Relaxed structures from a DFT study of interstitial H near the interface of nitrided SiO2 on the polar faces of 4H-SiC

They can include metastable forms and reference structures, such as a clean host or a free molecule. Learned potentials proposed many of the starting structures, and made any amorphous part.

A periodic cell (C83H4N13O62Si122, net moment 1 μB), relaxed in r2SCAN:
284
Lattice="11.0972 0 0 -0.4268 11.089 0 -0.4669 -0.38 26.8402" pbc="T T T"
Si 5.184 7.827 0.285
C 3.323 7.282 0.434
C 8.018 0.652 0.572
C 0.216 7.902 0.63
C 2.061 2.05 0.707
C 10.151 2.885 0.845
C 1.241 5.037 0.844
N 5.449 9.519 0.803
N 5.043 1.342 0.926
N 8.404 8.752 0.905
N 2.489 10.232 0.905
N 10.578 10.938 0.9
N 7.128 3.587 0.981
N 4.234 4.25 0.955
N 9.25 5.804 1.055
C 6.283 6.583 1.113
Si 2.056 8.517 1.234
Si 1.615 0.304 1.343
Si 9.759 1.092 1.337
Si 3 5.512 1.341
Si 10.081 9.252 1.291
Si 7.134 9.96 1.275
Si 4.18 10.706 1.342
Si 6.714 1.872 1.362
Si 3.798 2.561 1.361
Si 0.796 3.311 1.43
Si 5.87 4.758 1.427
Si 8.802 4.106 1.462
Si -0.136 6.224 1.459
Si 8.063 7.058 1.452
H 5.939 6.87 2.126
C 1.622 0.352 3.237
C 9.723 1.097 3.234
C 2.936 5.553 3.245
C 2.045 8.46 3.169
C 10.17 9.206 3.209
C 7.163 9.993 3.202
C 4.188 10.698 3.236
C 6.751 1.823 3.253
C 3.756 2.564 3.257
C 0.786 3.31 3.295
C 8.868 4.057 3.323
C 5.893 4.779 3.319
C -0.072 6.261 3.313
C 8.044 7.038 3.333
C 5.049 7.746 3.537
Si 0.771 9.706 3.849
Si 6.315 0.107 3.888
Si 3.33 0.842 3.882
Si 0.344 1.576 3.887
Si 8.446 2.32 3.906
Si 5.469 3.054 3.912
Si 2.497 3.811 3.894
Si 10.588 4.537 3.929
Si 7.594 5.3 3.948
Si 1.642 6.761 3.886
Si 9.746 7.509 3.927
Si 6.779 8.281 3.936
Si 3.734 8.991 3.876
Si 8.88 10.454 3.857
Si 4.614 5.994 3.957
C 6.313 0.107 5.793
C 3.33 0.848 5.783
C 0.341 1.58 5.78
C 8.45 2.322 5.798
C 5.471 3.06 5.803
C 2.487 3.814 5.788
C 10.587 4.545 5.809
C 7.593 5.298 5.827
C 4.612 6.015 5.839
C 1.633 6.766 5.79
C 9.738 7.51 5.812
C 6.752 8.261 5.832
C 3.736 8.988 5.797
C 0.769 9.707 5.76
C 8.876 10.451 5.766
Si 1.622 0.342 6.396
Si 9.73 1.083 6.402
Si 6.744 1.829 6.43
Si 3.763 2.575 6.413
Si 0.775 3.31 6.409
Si 8.872 4.057 6.419
Si 5.891 4.786 6.447
Si 2.906 5.533 6.431
Si -0.082 6.278 6.418
Si 8.029 7.021 6.446
Si 5.029 7.757 6.429
Si 2.04 8.487 6.429
Si 10.161 9.232 6.418
Si 7.171 9.979 6.434
Si 4.175 10.708 6.425
C 1.62 0.34 8.282
C 9.726 1.081 8.284
C 6.741 1.839 8.321
C 3.765 2.58 8.296
C 0.772 3.313 8.294
C 8.864 4.065 8.293
C 5.883 4.795 8.331
C 2.907 5.538 8.309
C -0.095 6.284 8.297
C 8.02 7.02 8.334
C 5.024 7.755 8.324
C 2.036 8.487 8.33
C 10.156 9.239 8.315
C 7.163 9.977 8.324
C 4.173 10.706 8.323
Si -0.081 -0.127 8.944
Si 2.067 2.055 8.895
Si 10.13 2.814 8.878
Si 1.195 5.07 8.905
Si 9.305 5.781 8.948
Si 8.022 0.61 8.952
Si 5.03 1.345 8.951
Si 7.167 3.569 8.952
Si 4.175 4.303 8.96
Si 6.305 6.525 8.958
Si 3.319 7.257 8.968
Si 0.325 7.999 8.964
Si 8.448 8.752 8.955
Si 5.453 9.474 8.961
Si 2.463 10.213 8.963
C 10.117 2.816 10.729
C 8.019 0.616 10.849
C 5.022 1.348 10.848
C 2.073 2.049 10.759
C 7.169 3.578 10.846
C 1.192 5.085 10.766
C 9.302 5.782 10.85
C 8.445 8.762 10.849
C -0.078 -0.115 10.852
C 4.174 4.309 10.869
C 6.303 6.527 10.854
C 3.307 7.252 10.877
C 0.308 7.999 10.874
C 5.443 9.468 10.862
C 2.453 10.21 10.878
Si 0.761 3.314 11.17
Si 1.619 0.376 11.517
Si 9.74 1.126 11.454
Si 6.729 1.855 11.459
Si 3.732 2.581 11.477
Si 8.896 4.046 11.454
Si 5.893 4.804 11.491
Si 2.871 5.522 11.503
Si -0.092 6.257 11.505
Si 8.018 7.03 11.451
Si 5.013 7.736 11.508
Si 2.012 8.478 11.505
Si 10.147 9.264 11.492
Si 7.149 9.982 11.473
Si 4.168 10.709 11.481
C 0.76 3.312 12.895
C 6.71 1.869 13.328
C 8.022 7.042 13.315
C 9.752 1.157 13.355
C 3.714 2.595 13.387
C 8.927 4.037 13.375
C 5.926 4.817 13.404
C 2.847 5.489 13.44
C 4.991 7.711 13.431
C 1.99 8.472 13.392
C 10.136 9.299 13.403
C 7.135 9.994 13.363
C 4.161 10.697 13.374
C 1.618 0.402 13.512
C -0.103 6.238 13.46
Si 0.385 1.824 13.921
Si 8.432 2.346 13.944
Si 2.239 3.722 13.908
Si -0.348 4.368 13.921
Si 7.682 5.316 13.938
Si 6.279 0.147 13.969
Si 3.359 0.874 14.03
Si 5.447 3.115 14.005
Si 9.699 7.568 13.97
Si 6.723 8.248 13.989
Si 3.705 8.969 13.954
Si 8.827 10.542 13.969
Si 4.572 5.952 14.061
Si 1.59 6.719 14.102
Si 0.739 9.731 14.091
C 0.763 3.288 15.217
H 6.733 8.238 15.47
O 8.413 2.187 15.584
O 7.952 5.443 15.556
O 3.5 8.928 15.579
O 8.573 10.736 15.606
N 6.323 0.404 15.713
O 3.663 0.961 15.656
O 4.556 5.676 15.7
N 9.514 7.767 15.679
N 5.397 3.102 15.767
N 0.746 9.42 15.842
N 1.645 6.786 15.885
Si 7.943 0.754 16.219
Si 5.082 1.464 16.316
H 0.75 3.263 16.306
Si 2.144 8.43 16.323
Si 8.985 6.317 16.444
Si 5.019 4.498 16.738
O 10.355 5.439 16.708
Si -0.621 8.769 16.713
Si 0.608 6.248 17.189
O 6.114 5.2 17.714
O 0.037 7.681 17.739
O 7.916 0.894 17.797
O 3.923 3.936 17.836
O 8.221 6.782 17.761
O 9.727 9.66 17.839
O 4.938 1.531 17.935
O 2.593 8.427 17.854
Si 6.859 6.38 18.52
O 1.124 5.641 18.624
O 0.3 0.62 18.747
O 5.962 7.723 18.686
Si 4.004 2.597 18.76
O 2.523 1.979 18.918
Si 10.006 10.476 19.201
Si 7.627 0.429 19.31
Si 2.47 8.847 19.397
O 2.079 10.419 19.422
O 6.032 10.381 19.368
Si 1.717 0.744 19.529
O 9.021 -0.194 19.798
Si 5.544 8.866 19.761
O 7.384 5.827 19.934
Si 0.623 6.382 20.021
O 3.955 8.783 20.023
O 10.073 6.296 20.093
O 1.438 7.809 20.121
O 7.427 1.787 20.166
O 4.593 2.822 20.24
O -0.376 9.833 20.547
Si 8.753 5.596 20.764
O 8.907 3.974 20.925
O 1.352 0.945 21.109
O 6.258 8.47 21.155
Si 7.903 2.775 21.375
O 1.031 5.584 21.381
Si 5.099 2.688 21.768
Si 0.188 10.743 21.793
O 6.522 3.456 21.912
O 7.539 10.531 22.132
O 5.435 1.157 22.203
O 8.486 6.286 22.193
O 8.629 1.907 22.544
Si 6.6 9.278 22.496
O 10.498 0.091 22.741
O 1.286 10.038 22.746
O 3.954 3.23 22.762
Si 8.949 0.381 22.998
Si 0.957 5.772 22.979
O 5.268 9.843 23.215
Si 5.278 0.275 23.549
O 6.23 5.933 23.523
Si 7.639 6.719 23.475
O 1.322 7.273 23.464
O 7.38 8.305 23.491
O 1.938 4.673 23.617
O 3.781 6.987 23.551
O -0.483 5.636 23.68
O 3.723 0.321 23.899
Si 3.204 3.802 24.071
Si 2.039 10.444 24.122
Si 4.904 6.178 24.384
Si 2.544 7.544 24.462
O 8.628 -0.015 24.555
O 6.144 0.817 24.821
O 4.298 4.737 24.841
O 8.431 6.445 24.845
O 2.588 9.104 24.829
O 2.599 2.655 25.045
O 1.507 0.192 25.106
Si 9.923 5.927 25.119
O -0.059 2.202 25.217
O 8.25 2.295 25.397
Si 7.607 0.792 25.54
O 5.176 7.24 25.582
Si 1.431 1.709 25.673
O 9.792 4.416 25.66
Si 9.698 2.84 25.882
O 2.415 6.701 25.872
O -0.402 7.056 26.054
H 0.777 4.663 26.591

A periodic cell (C83H4N13O62Si122, charge -1), relaxed in r2SCAN:
284
Lattice="11.0972 0 0 -0.4268 11.089 0 -0.4669 -0.38 26.8402" pbc="T T T"
Si 2.055 8.472 0.385
C 8.007 0.661 0.56
C 0.169 7.904 0.603
C 2.057 2.006 0.718
C 10.155 2.899 0.822
C 6.355 6.497 0.798
N 2.485 10.186 0.822
N 5.032 1.331 0.944
C 1.246 5.022 0.869
N 8.405 8.746 0.923
N 5.439 9.515 0.908
N 10.573 10.924 0.912
N 7.122 3.57 0.994
N 4.222 4.241 0.999
N 9.275 5.779 1.035
C 3.331 7.287 1.034
Si 9.76 1.091 1.327
Si 10.083 9.245 1.341
Si 7.131 9.96 1.29
Si 1.619 0.242 1.362
Si 6.701 1.863 1.376
Si 3.788 2.545 1.384
Si 0.797 3.293 1.439
Si 2.976 5.487 1.446
Si 8.076 7.036 1.435
Si 5.057 7.82 1.394
Si 4.153 10.69 1.366
Si 8.804 4.101 1.461
Si 5.868 4.742 1.457
Si -0.115 6.228 1.473
H 2.973 7.591 2.045
C 9.714 1.095 3.231
C 10.157 9.207 3.244
C 7.162 9.996 3.22
C 1.619 0.326 3.253
C 6.737 1.819 3.265
C 3.739 2.551 3.281
C 0.778 3.296 3.307
C 8.86 4.05 3.326
C 5.886 4.796 3.327
C 2.909 5.514 3.33
C -0.083 6.259 3.331
C 8.015 7.022 3.312
C 5.059 7.754 3.296
C 4.156 10.69 3.261
C 2.031 8.46 3.42
Si 6.293 0.1 3.891
Si 3.314 0.826 3.905
Si 0.34 1.56 3.888
Si 8.436 2.316 3.907
Si 5.452 3.057 3.916
Si 2.485 3.797 3.936
Si 10.582 4.534 3.933
Si 7.586 5.297 3.945
Si 4.61 6.034 3.939
Si 9.73 7.505 3.926
Si 6.741 8.265 3.914
Si 3.707 8.967 3.921
Si 0.785 9.668 3.893
Si 8.872 10.45 3.871
Si 1.627 6.782 3.951
C 6.298 0.109 5.801
C 3.314 0.84 5.809
C 0.327 1.578 5.789
C 8.436 2.321 5.804
C 5.456 3.065 5.81
C 2.473 3.798 5.824
C 10.574 4.539 5.82
C 7.583 5.297 5.829
C 4.604 6.034 5.83
C 9.721 7.508 5.82
C 6.736 8.256 5.818
C 3.757 8.984 5.837
C 0.736 9.724 5.816
C 8.859 10.454 5.781
C 1.608 6.737 5.854
Si 1.601 0.34 6.418
Si 9.717 1.082 6.406
Si 6.73 1.831 6.428
Si 3.75 2.566 6.427
Si 0.761 3.305 6.419
Si 8.859 4.056 6.419
Si 5.875 4.797 6.44
Si 2.897 5.53 6.443
Si -0.099 6.272 6.436
Si 8.013 7.023 6.442
Si 5.025 7.761 6.447
Si 2.03 8.486 6.421
Si 10.145 9.236 6.433
Si 7.154 9.975 6.428
Si 4.167 10.7 6.441
C 1.606 0.349 8.306
C 9.712 1.085 8.293
C 6.727 1.841 8.326
C 3.755 2.582 8.313
C 0.756 3.315 8.309
C 8.85 4.067 8.299
C 5.87 4.799 8.334
C 2.901 5.537 8.327
C -0.117 6.285 8.318
C 8.003 7.022 8.339
C 5.016 7.755 8.343
C 2.025 8.491 8.343
C 10.135 9.238 8.334
C 7.147 9.977 8.327
C 4.161 10.712 8.342
Si -0.095 -0.125 8.949
Si 8.008 0.611 8.949
Si 2.055 2.061 8.906
Si 10.115 2.818 8.882
Si 7.153 3.572 8.949
Si 1.183 5.075 8.908
Si 5.017 1.348 8.959
Si 4.165 4.306 8.966
Si 9.288 5.784 8.953
Si 6.292 6.526 8.963
Si 3.305 7.261 8.973
Si 0.312 8.003 8.967
Si 8.431 8.753 8.959
Si 5.439 9.477 8.966
Si 2.448 10.214 8.97
C 10.103 2.823 10.736
C 2.06 2.058 10.772
C 7.155 3.584 10.848
C 1.179 5.092 10.773
C -0.093 -0.108 10.86
C 8.005 0.621 10.852
C 5.008 1.355 10.858
C 4.162 4.315 10.879
C 9.286 5.788 10.858
C 6.289 6.532 10.862
C 3.293 7.259 10.887
C 0.294 8.005 10.884
C 8.427 8.767 10.856
C 5.428 9.474 10.87
C 2.438 10.217 10.889
Si 0.747 3.322 11.173
Si 1.605 0.384 11.519
Si 9.725 1.132 11.453
Si 6.716 1.862 11.456
Si 3.719 2.589 11.481
Si 8.881 4.053 11.453
Si 5.88 4.81 11.491
Si 2.857 5.53 11.505
Si -0.106 6.265 11.505
Si 8.003 7.036 11.453
Si 4.999 7.743 11.509
Si 1.997 8.485 11.508
Si 10.132 9.271 11.491
Si 7.134 9.988 11.473
Si 4.152 10.715 11.482
C 0.745 3.322 12.9
C 6.696 1.879 13.326
C 8.007 7.052 13.319
C 9.737 1.166 13.356
C 3.699 2.606 13.393
C 8.913 4.046 13.376
C 5.914 4.828 13.405
C 2.83 5.5 13.446
C 4.977 7.723 13.435
C 1.975 8.483 13.399
C 10.12 9.31 13.403
C 7.119 10.004 13.364
C 4.144 10.707 13.378
C 1.602 0.413 13.518
C -0.117 6.247 13.466
Si 0.369 1.834 13.924
Si 8.418 2.357 13.937
Si 2.224 3.733 13.912
Si -0.364 4.379 13.923
Si 7.669 5.325 13.937
Si 6.262 0.156 13.961
Si 3.343 0.885 14.032
Si 5.434 3.126 13.998
Si 9.687 7.579 13.964
Si 6.708 8.258 13.99
Si 3.69 8.981 13.957
Si 8.812 10.551 13.964
Si 4.558 5.965 14.053
Si 1.576 6.733 14.106
Si 0.721 9.745 14.089
C 0.745 3.299 15.222
H 6.721 8.249 15.472
O 8.397 2.2 15.579
O 7.948 5.449 15.556
O 3.484 8.948 15.584
O 8.556 10.746 15.603
N 6.302 0.415 15.704
O 3.647 0.976 15.661
O 4.542 5.699 15.692
N 9.507 7.78 15.672
N 5.388 3.116 15.76
N 0.723 9.445 15.843
N 1.631 6.813 15.893
Si 7.922 0.766 16.201
Si 5.07 1.48 16.309
H 0.73 3.276 16.312
Si 2.123 8.461 16.324
Si 8.976 6.334 16.436
Si 5.009 4.518 16.717
O 10.344 5.459 16.722
Si 10.453 8.788 16.707
Si 0.595 6.278 17.192
O 6.104 5.223 17.688
O 8.205 6.824 17.739
O 0.017 7.708 17.742
O 7.878 0.91 17.774
O 3.907 3.968 17.81
O 9.678 9.67 17.828
O 4.933 1.557 17.929
O 2.564 8.492 17.859
Si 6.855 6.392 18.5
O 1.124 5.677 18.624
O 0.334 0.609 18.652
Si 4.002 2.636 18.739
O 5.962 7.732 18.705
O 2.522 2.02 18.896
Si 9.998 10.52 19.158
Si 7.617 0.473 19.296
Si 2.464 8.892 19.408
O 6.06 10.39 19.395
Si 1.71 0.785 19.493
O 2.099 10.471 19.47
O 9.047 -0.069 19.77
Si 5.549 8.877 19.779
O 7.407 5.784 19.874
Si 0.635 6.411 20.027
O 3.956 8.806 20.018
O 7.405 1.85 20.114
O 10.085 6.32 20.126
O 1.423 7.856 20.119
O 4.6 2.895 20.207
O -0.405 9.888 20.517
Si 8.756 5.589 20.743
O 8.961 3.97 20.903
O 1.269 1.037 21.043
O 6.237 8.462 21.177
Si 7.906 2.807 21.338
O 1.094 5.605 21.357
Si 0.58 -0.269 21.747
Si 5.145 2.782 21.723
O 6.557 3.582 21.839
O 5.611 1.278 22.134
O 7.685 10.419 22.098
O 8.375 6.252 22.151
O 8.576 1.889 22.499
Si 6.635 9.271 22.51
O 1.299 10.114 22.632
O 3.98 3.263 22.72
O 10.518 0.163 22.759
Si 1.221 5.855 22.948
Si 8.95 0.384 22.982
O 2.227 7.106 23.171
O 5.353 9.989 23.164
Si 5.327 0.414 23.473
Si 7.541 6.636 23.464
O 7.289 8.23 23.532
O 3.735 0.6 23.602
O 1.874 4.542 23.6
O 6.102 5.902 23.63
O -0.182 6.13 23.704
Si 2.166 10.602 23.913
Si 3.166 3.703 24.048
O 3.07 9.367 24.341
O 8.563 0.013 24.525
Si 2.773 7.814 24.512
O 8.452 6.249 24.704
O 6.113 0.925 24.811
O 4.207 4.57 24.916
Si 5.131 5.884 24.925
O 2.564 2.569 25.021
Si 9.986 5.962 25.038
O 4.169 7.171 24.961
O 1.637 0.127 25.054
O -0.076 2.039 25.233
O 8.273 2.341 25.376
O 10.026 4.385 25.431
Si 7.585 0.852 25.535
O 1.62 7.797 25.616
Si 1.434 1.613 25.687
Si 9.747 2.849 25.847
O -0.742 7.108 26.113
O 6.086 5.958 26.215
H 0.812 4.652 26.617

A periodic cell (C83H4N13O62Si122, charge -1), relaxed in r2SCAN:
284
Lattice="11.0972 0 0 -0.4268 11.089 0 -0.4669 -0.38 26.8402" pbc="T T T"
C 8.014 0.725 0.565
C 2.043 2.077 0.716
C 0.198 7.977 0.65
C 10.147 2.96 0.807
C 6.366 6.541 0.755
N 5.032 1.401 0.935
C 1.22 5.07 0.871
N 8.397 8.813 0.905
N 5.445 9.601 0.892
N 2.479 10.292 0.94
N 10.565 10.995 0.919
N 7.118 3.629 0.983
N 4.222 4.298 0.959
N 9.27 5.839 1.015
C 3.369 7.344 1.067
Si 9.753 1.161 1.321
Si 2.958 5.536 1.347
Si 5.101 7.894 1.321
Si 2.003 8.585 1.252
Si 10.068 9.313 1.316
Si 7.136 10.037 1.275
Si 1.601 0.352 1.371
Si 6.704 1.927 1.36
Si 3.777 2.611 1.355
Si 0.783 3.356 1.427
Si 8.8 4.158 1.437
Si 5.863 4.802 1.432
Si 8.075 7.095 1.402
Si 4.165 10.784 1.367
Si -0.133 6.272 1.45
H 3.367 7.39 2.153
C 9.707 1.161 3.229
C 1.989 8.544 3.227
C 10.142 9.269 3.231
C 7.16 10.058 3.21
C 1.599 0.405 3.264
C 6.733 1.88 3.255
C 3.734 2.615 3.262
C 0.767 3.356 3.301
C 8.854 4.111 3.309
C 5.881 4.849 3.306
C 2.908 5.571 3.284
C -0.098 6.314 3.314
C 8.009 7.081 3.288
C 5.075 7.817 3.261
C 4.166 10.762 3.26
Si 6.3 0.164 3.888
Si 3.308 0.896 3.895
Si 0.323 1.632 3.892
Si 8.43 2.378 3.897
Si 5.446 3.113 3.899
Si 2.477 3.858 3.913
Si 10.572 4.587 3.92
Si 7.58 5.353 3.924
Si 4.611 6.085 3.909
Si 1.614 6.811 3.895
Si 9.717 7.561 3.908
Si 6.747 8.327 3.899
Si 3.734 9.038 3.873
Si 0.74 9.766 3.886
Si 8.862 10.516 3.861
C 6.296 0.158 5.795
C 3.309 0.895 5.796
C 0.319 1.63 5.789
C 8.431 2.373 5.795
C 5.451 3.115 5.795
C 2.467 3.853 5.805
C 10.569 4.592 5.807
C 7.577 5.348 5.811
C 4.601 6.083 5.803
C 1.609 6.813 5.799
C 9.711 7.559 5.802
C 6.73 8.308 5.803
C 3.73 9.027 5.785
C 0.744 9.762 5.789
C 8.857 10.505 5.771
Si 1.599 0.393 6.404
Si 9.71 1.134 6.401
Si 6.725 1.881 6.42
Si 3.745 2.621 6.414
Si 0.756 3.357 6.41
Si 8.853 4.107 6.409
Si 5.871 4.845 6.423
Si 2.895 5.584 6.413
Si -0.105 6.326 6.41
Si 8.004 7.071 6.429
Si 5.018 7.806 6.419
Si 2.025 8.534 6.422
Si 10.137 9.28 6.417
Si 7.152 10.023 6.421
Si 4.159 10.751 6.417
C 1.6 0.386 8.289
C 9.706 1.125 8.285
C 6.722 1.882 8.316
C 3.749 2.622 8.298
C 0.751 3.357 8.297
C 8.844 4.108 8.287
C 5.864 4.84 8.317
C 2.893 5.582 8.3
C -0.116 6.328 8.293
C 8 7.062 8.325
C 5.009 7.797 8.317
C 2.021 8.53 8.327
C 10.134 9.28 8.316
C 7.144 10.017 8.317
C 4.155 10.746 8.319
Si -0.101 -0.086 8.94
Si 8.002 0.65 8.943
Si 5.012 1.385 8.945
Si 2.049 2.099 8.894
Si 10.109 2.858 8.874
Si 7.147 3.612 8.941
Si 4.159 4.346 8.95
Si 1.179 5.114 8.894
Si 9.285 5.823 8.939
Si 6.287 6.565 8.949
Si 8.428 8.791 8.947
Si 3.303 7.298 8.959
Si 0.307 8.04 8.955
Si 5.435 9.514 8.953
Si 2.444 10.254 8.958
C 10.097 2.853 10.727
C -0.098 -0.079 10.85
C 8 0.651 10.843
C 5.004 1.382 10.844
C 2.055 2.086 10.758
C 7.149 3.614 10.841
C 1.175 5.122 10.759
C 9.283 5.816 10.844
C 6.285 6.56 10.848
C 8.427 8.796 10.843
C 4.157 4.344 10.862
C 3.291 7.287 10.87
C 0.291 8.034 10.867
C 5.425 9.499 10.857
C 2.434 10.246 10.873
Si 0.742 3.351 11.163
Si 9.72 1.161 11.449
Si 8 7.063 11.444
Si 1.6 0.411 11.51
Si 6.711 1.889 11.452
Si 3.715 2.616 11.47
Si 8.876 4.08 11.451
Si 5.873 4.837 11.486
Si 2.855 5.556 11.493
Si -0.111 6.293 11.495
Si 4.996 7.766 11.503
Si 1.995 8.512 11.494
Si 10.13 9.297 11.484
Si 7.131 10.015 11.464
Si 4.15 10.74 11.471
C 0.739 3.343 12.889
C 6.692 1.896 13.322
C 8.003 7.071 13.307
C 9.733 1.186 13.351
C 3.695 2.623 13.381
C 8.906 4.065 13.377
C 5.905 4.842 13.402
C 2.829 5.516 13.429
C -0.124 6.267 13.448
C 4.974 7.733 13.43
C 1.975 8.499 13.38
C 10.121 9.327 13.395
C 7.12 10.021 13.351
C 4.144 10.722 13.363
C 1.599 0.429 13.505
Si 0.367 1.853 13.914
Si 8.412 2.371 13.945
Si 2.22 3.751 13.9
Si -0.368 4.399 13.917
Si 7.659 5.346 13.932
Si 3.689 8.993 13.945
Si 6.264 0.169 13.954
Si 3.34 0.898 14.015
Si 5.428 3.136 14.002
Si 9.68 7.598 13.965
Si 6.705 8.276 13.982
Si 8.813 10.566 13.959
Si 4.55 5.969 14.068
Si 1.57 6.745 14.083
Si 0.726 9.755 14.084
C 0.746 3.317 15.21
O 7.916 5.482 15.548
H 6.717 8.271 15.463
O 3.641 0.969 15.641
O 8.391 2.197 15.587
O 3.487 8.943 15.569
O 8.563 10.749 15.596
N 6.309 0.409 15.696
O 4.521 5.661 15.705
N 9.489 7.803 15.673
N 5.376 3.1 15.762
N 0.743 9.433 15.832
N 1.625 6.797 15.857
Si 7.926 0.757 16.213
Si 5.063 1.458 16.302
H 0.734 3.291 16.3
Si 2.135 8.431 16.312
Si 8.953 6.353 16.436
Si 4.996 4.483 16.747
O 10.32 5.461 16.667
Si -0.623 8.788 16.706
Si 0.585 6.25 17.155
O 6.111 5.182 17.697
O 0.02 7.679 17.713
O 7.902 0.857 17.792
O 8.186 6.808 17.755
O 2.597 8.384 17.837
O 9.767 9.694 17.839
O 4.92 1.49 17.914
O 3.931 3.898 17.866
Si 6.84 6.36 18.525
O 1.107 5.616 18.564
O 5.905 7.669 18.711
Si 4 2.541 18.774
O 0.247 0.655 18.855
O 2.511 1.94 18.934
Si 9.994 10.46 19.244
Si 7.589 0.346 19.289
O 5.98 10.32 19.319
Si 2.431 8.806 19.38
O 2.023 10.373 19.355
Si 1.707 0.712 19.57
Si 5.495 8.824 19.777
O 8.538 10.786 19.786
O 7.381 5.79 19.92
Si 0.615 6.317 19.992
O 3.905 8.754 20.035
O 10.061 6.198 20.063
O 1.38 7.776 20.073
O 7.371 1.675 20.17
O 4.619 2.689 20.245
O -0.39 9.81 20.583
Si 8.75 5.481 20.732
O 8.858 3.849 20.806
O 1.435 0.85 21.171
O 6.226 8.462 21.163
O 1.078 5.511 21.299
Si 7.882 2.672 21.355
Si 5.084 2.502 21.788
Si 0.22 10.671 21.85
O 6.5 3.286 21.953
O 5.349 0.954 22.23
O 8.485 6.032 22.207
O 7.605 10.452 22.162
O 8.667 1.845 22.506
Si 6.672 9.192 22.524
O 3.927 3.02 22.749
O 10.537 0.061 22.785
O 1.266 9.902 22.802
Si 1.271 5.749 22.901
Si 8.983 0.339 23.018
O 2.337 6.954 23.082
O 1.826 4.323 23.406
O 7.507 8.17 23.406
O 5.405 9.732 23.354
Si 7.705 6.576 23.497
Si 5.272 0.127 23.631
O -0.145 6.126 23.617
O 6.262 5.864 23.662
Si 3.14 3.643 24.013
O 3.751 -0.035 24.077
Si 1.968 10.196 24.248
O 8.633 0.026 24.583
Si 2.633 7.242 24.688
O 6.146 0.852 24.814
O 4.244 4.563 24.751
O 8.624 6.378 24.78
Si 5.169 5.882 24.857
O 4.273 7.216 24.852
O 2.603 2.501 25.032
Si 10.18 6.049 25.044
O 2.22 8.802 24.982
O 1.473 0.079 25.159
O -0.08 2.098 25.214
O 8.277 2.388 25.361
Si 7.615 0.883 25.528
O 10.08 4.464 25.464
O 1.899 6.144 25.518
Si 1.408 1.615 25.672
Si 9.755 2.925 25.822
O -0.488 7.25 26.096
O 6.091 5.907 26.195
H 0.818 4.737 26.622
